Relaxed crystal structures

La4CuFe3O12 (P-1), relaxed in PBE+U:
{"group": "P-1", "cell": {"a": 5.568, "b": 5.634, "c": 7.893, "alpha": 89.85, "beta": 90.04, "gamma": 89.92}, "sites": [["Cu", "1d", 0.5, 0, 0], ["Fe", "1g", 0, 0.5, 0.5], ["Fe", "1c", 0, 0.5, 0], ["Fe", "1f", 0.5, 0, 0.5], ["La", "2i", 0.9912, 0.0382, 0.2476], ["La", "2i", 0.5083, 0.5415, 0.2473], ["O", "2i", 0.0789, 0.4812, 0.2488], ["O", "2i", 0.4217, 0.9816, 0.2518], ["O", "2i", 0.7185, 0.2875, 0.0411], ["O", "2i", 0.7871, 0.7829, 0.0423], ["O", "2i", 0.7105, 0.2903, 0.4576], ["O", "2i", 0.7894, 0.7903, 0.4573]]}
